Relaxed point defects in Ta4NbC4 (I4/m)

Each is one defect in a periodic cell, named by the atoms that it adds and removes. Nearby atoms may have rearranged, and its site needn't be the most stable one. Unless it was free, the lattice is the bulk crystal's, which may come from another functional.

Yb in place of one Ta atom (C32Nb8Ta31Yb), relaxed in r2SCAN:
72
Lattice="-6.9928 6.9928 0 6.9928 0 8.9498 13.9856 13.9856 17.8996" pbc="T T T"
C -1.383 4.183 2.239
Ta -4.828 7.745 2.252
Ta 1.338 2.735 4.507
C 0.69 4.883 4.486
C -2.107 6.308 4.475
Ta -2.733 8.34 4.483
C 4.186 1.387 6.718
Nb 3.502 3.495 6.714
Ta 0.764 4.841 6.714
C 2.814 5.603 6.712
Ta 2.165 7.745 6.701
Ta -0.76 9.148 6.727
C -1.383 11.176 6.713
C 6.271 2.096 8.951
Ta 5.675 4.256 8.951
Ta 2.759 5.602 8.951
C 4.891 6.291 8.951
Nb 0.008 6.991 8.951
C 2.139 7.604 8.951
Ta 4.273 8.299 8.951
Yb 1.458 9.765 8.951
C 0.673 11.946 8.951
Ta 7.759 4.835 11.208
Ta 4.844 6.23 11.193
C 4.189 8.379 11.192
Ta 6.229 9.15 11.186
Nb 3.508 10.497 11.232
C 5.61 11.182 11.188
C 2.813 12.606 11.191
Ta 2.155 14.753 11.189
C 8.387 2.809 11.262
Ta 9.735 5.658 13.432
Nb 6.992 6.994 13.423
C 9.103 7.683 13.42
C 6.308 9.104 13.425
Ta 8.331 9.728 13.396
Ta 5.65 11.247 13.425
C 7.683 11.876 13.416
C 4.886 13.301 13.427
Nb 6.991 13.986 13.429
Ta 4.26 15.332 13.419
C 8.387 9.802 15.59
Nb 10.501 10.497 15.62
Ta 7.759 11.828 15.644
Ta 11.837 6.23 15.659
C 11.182 8.38 15.66
C 9.806 12.606 15.661
Ta 9.147 14.753 15.663
Ta 6.229 16.143 15.666
C 5.61 18.175 15.664
Nb 13.975 7.027 17.901
C 13.289 9.123 17.901
Ta 12.634 11.26 17.901
Ta 9.707 12.682 17.901
C 11.871 13.308 17.901
C 9.088 14.689 17.901
Ta 11.231 15.328 17.901
Ta 8.333 16.733 17.901
C 7.68 18.869 17.901
C 15.371 9.806 20.127
Ta 14.749 11.834 20.138
Ta 11.832 13.232 20.138
C 11.179 15.373 20.134
Ta 13.225 16.14 20.125
Nb 10.495 17.481 20.138
C 9.806 19.589 20.139
Ta 16.728 12.65 22.37
C 16.096 14.676 22.382
C 13.301 16.096 22.377
Ta 12.643 18.24 22.377
Ta 18.825 13.232 24.614
C 15.371 16.798 24.624

Yb in place of one Nb atom (C32Nb7Ta32Yb), relaxed in r2SCAN:
72
Lattice="-6.9928 6.9928 0 6.9928 0 8.9498 13.9856 13.9856 17.8996" pbc="T T T"
C -1.389 4.207 2.248
Ta -4.786 7.777 2.223
Ta 1.345 2.736 4.463
C 0.694 4.88 4.493
C -2.112 6.304 4.493
Nb 0.003 6.995 4.532
Ta -2.731 8.337 4.49
C 4.182 1.385 6.712
Nb 3.5 3.498 6.722
Ta 0.785 4.792 6.729
C 2.818 5.611 6.712
Ta 2.206 7.777 6.729
Ta -0.779 9.198 6.729
C -1.389 11.199 6.704
C 6.284 2.18 8.951
Ta 5.635 4.291 8.951
Ta 2.774 5.643 8.951
C 4.893 6.333 8.951
Yb 0.003 6.995 8.951
C 2.181 7.707 8.951
Ta 4.293 8.356 8.951
Ta 1.355 9.765 8.951
C 0.665 11.885 8.951
C 8.38 2.816 11.191
Ta 7.746 4.849 11.202
Ta 4.851 6.245 11.202
C 4.208 8.387 11.198
Ta 6.247 9.14 11.202
Nb 3.5 10.491 11.18
C 5.613 11.173 11.191
C 2.792 12.595 11.198
Ta 2.149 14.737 11.202
Ta 9.73 5.653 13.439
C 9.111 7.685 13.443
C 6.306 9.11 13.443
Ta 8.338 9.729 13.439
Ta 5.654 11.253 13.413
C 7.687 11.872 13.409
C 4.881 13.297 13.409
Ta 4.262 15.33 13.413
Ta 11.844 6.245 15.65
Ta 7.746 11.842 15.65
Ta 9.141 14.737 15.65
Ta 6.247 16.133 15.65
C 11.201 8.387 15.654
C 8.38 9.809 15.661
Nb 10.493 10.491 15.672
C 9.784 12.595 15.654
C 5.613 18.166 15.661
C 13.327 9.098 17.901
Ta 12.637 11.217 17.901
Ta 9.7 12.626 17.901
C 11.811 13.275 17.901
Nb 6.996 13.988 17.901
C 9.099 14.649 17.901
Ta 11.219 15.339 17.901
Ta 8.358 16.691 17.901
C 7.709 18.802 17.901
C 15.382 9.783 20.148
Ta 14.771 11.785 20.123
Ta 11.786 13.205 20.123
C 11.175 15.371 20.14
Ta 13.207 16.19 20.123
Nb 10.493 17.484 20.13
C 9.811 19.597 20.141
Nb 13.989 13.988 22.321
Ta 16.723 12.646 22.362
C 16.104 14.678 22.359
C 13.299 16.103 22.359
Ta 12.647 18.246 22.389
Ta 18.779 13.205 24.629
C 15.381 16.776 24.604

Yb in place of one C atom (C31Nb8Ta32Yb), relaxed in r2SCAN:
72
Lattice="-6.9928 6.9928 0 6.9928 0 8.9498 13.9856 13.9856 17.8996" pbc="T T T"
C -1.325 4.216 2.169
Ta -4.802 7.767 2.256
Ta 1.361 2.727 4.492
C 0.725 4.89 4.528
C -2.077 6.306 4.467
Ta -2.69 8.324 4.478
Nb 3.463 3.472 6.62
C 4.204 1.355 6.684
Ta 0.755 4.855 6.703
C 2.815 5.635 6.696
Ta 2.191 7.767 6.696
Ta -0.727 9.205 6.751
C -1.325 11.208 6.783
Nb 6.991 0.016 8.951
C 6.32 2.178 8.951
Ta 4.666 3.905 8.951
Yb 6.771 4.676 8.951
Ta 2.66 5.713 8.951
C 4.917 6.245 8.951
C 2.131 7.71 8.951
Ta 4.292 8.352 8.951
Ta 1.55 9.662 8.951
C 8.424 2.818 11.214
Ta 4.899 6.234 11.156
C 4.222 8.381 11.195
Ta 6.26 9.153 11.207
Nb 3.532 10.493 11.178
C 5.635 11.184 11.2
C 2.854 12.604 11.206
Ta 2.153 14.728 11.194
Ta 7.863 4.868 11.389
Nb 7.015 7.004 13.428
C 9.136 7.697 13.436
C 6.329 9.104 13.443
Ta 8.354 9.72 13.411
Ta 5.667 11.253 13.426
C 7.718 11.883 13.374
C 4.916 13.298 13.435
Ta 4.302 15.317 13.425
Ta 9.784 5.689 13.459
Ta 7.863 11.861 15.463
C 8.424 9.811 15.638
C 9.847 12.604 15.645
Ta 6.26 16.145 15.645
Ta 11.892 6.234 15.696
C 11.214 8.381 15.657
Nb 10.525 10.493 15.674
Ta 9.146 14.728 15.658
C 5.635 18.176 15.652
C 13.332 9.17 17.901
Ta 12.663 11.228 17.901
Ta 9.785 12.601 17.901
C 11.893 13.261 17.901
Nb 7.049 14.229 17.901
C 9.127 14.678 17.901
Ta 11.21 15.241 17.901
Ta 8.424 16.79 17.901
C 7.68 18.895 17.901
C 15.378 9.805 20.137
Ta 14.741 11.848 20.149
Ta 11.857 13.231 20.143
Ta 13.258 16.198 20.101
C 11.197 15.34 20.168
Nb 10.456 17.457 20.233
C 9.808 19.621 20.156
Ta 16.776 12.682 22.343
Nb 14.008 13.996 22.374
C 16.129 14.69 22.365
C 13.322 16.097 22.359
Ta 12.66 18.246 22.375
Ta 18.849 13.231 24.608
C 15.378 16.798 24.614
